Relaxed point defects in BeSiP2 (I-42d)

Each is one defect in a periodic cell, named by the atoms that it adds and removes. Nearby atoms may have rearranged, and its site needn't be the most stable one. Unless it was free, the lattice is the bulk crystal's, which may come from another functional.

One P vacancy (Be12P23Si12, atomic moments summing to 0.5 μB), loosely relaxed in r2SCAN:
47
Lattice="2.5583 -7.675 -5.1005 2.5583 7.675 -5.1005 7.675 -2.5583 5.1005" pbc="T T T"
Be 5.151 -2.561 -7.629
Be 4.959 2.727 -7.497
P 3.873 -3.78 -6.371
P 6.429 -1.324 -6.394
P 3.856 1.324 -6.372
Be 2.592 -2.551 -5.139
Be 7.671 -2.569 -5.115
Si 5.153 -0.023 -5.105
Be 2.577 2.571 -5.096
Si 5.024 -5.231 -5.021
P 6.434 -3.866 -3.854
P 11.594 -3.839 -3.81
P 3.792 -1.281 -3.832
P 8.898 -1.284 -3.832
P 6.468 1.286 -3.825
P 3.798 3.843 -3.82
Si 5.016 -7.551 -2.652
Be 7.674 -5.107 -2.567
Si 5.147 -2.561 -2.574
Si 10.238 -2.551 -2.558
Be 2.596 0.02 -2.569
Be 7.685 0.002 -2.565
Si 5.123 2.554 -2.532
P 8.966 -8.979 -1.288
P 6.391 -6.324 -1.305
P 3.864 -3.889 -1.273
P 8.965 -3.899 -1.29
P 1.323 -1.209 -1.287
P 6.409 -1.21 -1.284
P 3.835 1.224 -1.262
P 8.977 1.216 -1.286
P 6.417 3.909 -1.276
Be 10.088 4.971 -0.166
Si 7.651 -7.671 -0.025
Be 5.137 -5.128 -0.006
Si 2.586 -2.543 0.025
Si 7.692 -2.549 -0.018
Be 5.121 0.002 -0.023
Si 7.688 2.554 -0.015
P 9.031 -6.39 1.229
P 6.345 -3.823 1.264
P 9.03 -1.27 1.269
P 3.89 -1.23 1.284
P 6.347 1.285 1.265
Si 7.686 -5.104 2.543
Be 5.116 -2.543 2.542
Si 7.708 0.036 2.542

One P vacancy (Be12P23Si12, charge +1), relaxed in HSE06:
47
Lattice="2.5583 -7.675 -5.1005 2.5583 7.675 -5.1005 7.675 -2.5583 5.1005" pbc="T T T"
Be 5.146 -2.601 -7.589
Be 4.886 2.779 -7.454
P 6.417 -1.23 -6.485
P 3.819 1.334 -6.369
P 3.881 -3.881 -6.26
Be 7.674 -2.522 -5.17
Be 2.603 -2.566 -5.11
Si 5.142 0.013 -5.112
Si 10.196 0.003 -5.121
Be 7.67 2.559 -5.102
Si 5.114 5.123 -5.071
Si 5.132 -5.292 -4.928
P 11.573 -3.883 -3.772
P 6.466 -3.84 -3.841
P 3.797 -1.278 -3.837
P 8.873 -1.278 -3.842
P 6.463 1.291 -3.815
P 3.773 3.831 -3.804
Si 5.123 -7.499 -2.721
Be 7.715 -5.086 -2.556
Si 5.139 -2.55 -2.565
Si 10.22 -2.55 -2.565
Be 2.59 0.004 -2.558
Be 7.675 0.001 -2.563
Si 10.209 2.568 -2.558
Si 5.108 2.549 -2.524
Be 7.66 5.118 -2.549
P 8.939 -8.999 -1.278
P 6.398 -6.277 -1.309
P 3.846 -3.886 -1.272
P 8.99 -3.909 -1.271
P 1.299 -1.22 -1.29
P 6.431 -1.226 -1.283
P 8.953 1.21 -1.277
P 6.397 3.904 -1.272
P 3.856 1.172 -1.235
Be 10.01 4.888 -0.191
Si 7.702 -2.563 -0.002
Be 5.168 -0.026 -0.014
Be 10.225 0.015 0.012
Si 7.666 2.541 0
P 9.007 -6.376 1.229
P 6.319 -3.818 1.263
P 9.041 -1.284 1.284
P 3.91 -1.245 1.258
P 6.347 1.266 1.297
Si 7.715 -0.006 2.567

One P vacancy (Be12P23Si12, atomic moments summing to 0.5 μB), relaxed in HSE06:
47
Lattice="2.5583 -7.675 -5.1005 2.5583 7.675 -5.1005 7.675 -2.5583 5.1005" pbc="T T T"
Be 5.154 -2.559 -7.631
Be 4.961 2.721 -7.492
P 3.879 -3.775 -6.37
P 6.434 -1.326 -6.396
P 3.854 1.319 -6.37
Be 2.594 -2.55 -5.139
Be 7.669 -2.57 -5.115
Si 5.159 -0.022 -5.101
Be 2.579 2.57 -5.097
Si 5.011 -5.235 -5.012
P 6.438 -3.874 -3.86
P 11.601 -3.838 -3.81
P 3.786 -1.278 -3.833
P 8.888 -1.282 -3.834
P 6.479 1.29 -3.827
P 3.795 3.842 -3.82
Si 4.997 -7.541 -2.663
Be 7.672 -5.109 -2.567
Si 5.147 -2.563 -2.582
Si 10.234 -2.55 -2.566
Be 2.598 0.022 -2.563
Be 7.683 0.002 -2.562
Si 5.123 2.55 -2.535
P 8.967 -8.976 -1.289
P 6.389 -6.33 -1.311
P 3.866 -3.892 -1.272
P 8.965 -3.902 -1.29
P 1.323 -1.21 -1.289
P 6.406 -1.21 -1.285
P 3.833 1.227 -1.255
P 8.978 1.213 -1.286
P 6.414 3.91 -1.277
Be 10.085 4.969 -0.173
Si 7.651 -7.669 -0.019
Be 5.143 -5.128 -0.01
Si 2.589 -2.541 0.029
Si 7.694 -2.544 -0.013
Be 5.118 -0.001 -0.02
Si 7.691 2.557 -0.013
P 9.043 -6.395 1.23
P 6.34 -3.819 1.265
P 9.039 -1.268 1.273
P 3.891 -1.226 1.295
P 6.339 1.286 1.262
Si 7.688 -5.106 2.536
Be 5.116 -2.541 2.543
Si 7.71 0.039 2.538

One P vacancy (Be12P23Si12, charge -1), relaxed in HSE06:
47
Lattice="2.5583 -7.675 -5.1005 2.5583 7.675 -5.1005 7.675 -2.5583 5.1005" pbc="T T T"
Be 5.154 -2.51 -7.659
Si 7.456 0.143 -7.679
Be 5.009 2.655 -7.468
P 3.863 -3.724 -6.455
P 6.444 -1.392 -6.321
P 3.854 1.298 -6.333
Si 4.783 -5.352 -5.132
Be 7.615 -2.665 -5.053
Si 5.161 -0.061 -5.077
Si 10.222 -0.017 -5.087
Be 2.583 2.57 -5.079
P 6.309 -4.013 -3.885
P 11.674 -3.734 -3.85
P 3.768 -1.311 -3.833
P 8.881 -1.319 -3.809
P 6.483 1.276 -3.819
P 3.806 3.853 -3.815
Be 7.616 -5.153 -2.574
Si 5.129 -2.617 -2.592
Si 10.248 -2.57 -2.552
Be 2.602 0.008 -2.586
Be 7.684 -0.009 -2.547
Si 5.129 2.545 -2.531
P 8.988 -8.966 -1.29
P 6.395 -6.382 -1.267
P 8.936 -3.923 -1.301
P 1.35 -1.187 -1.265
P 6.375 -1.229 -1.294
P 3.811 1.234 -1.293
P 8.988 1.221 -1.272
P 6.415 3.918 -1.27
P 3.873 -3.909 -1.234
Be 10.249 -5.136 -0.054
Be 0.11 0.135 -0.079
Be 5.172 -5.147 0.014
Si 7.68 -2.55 -0.022
Be 5.078 0.012 -0.032
Si 7.732 2.609 -0.006
Si 2.614 -2.523 0.051
P 6.336 1.316 1.22
P 9.066 -6.427 1.274
P 6.355 -3.826 1.291
P 9.016 -1.266 1.268
P 3.87 -1.192 1.343
Si 7.675 0.073 2.511
Si 7.721 -5.101 2.566
Be 5.119 -2.519 2.557
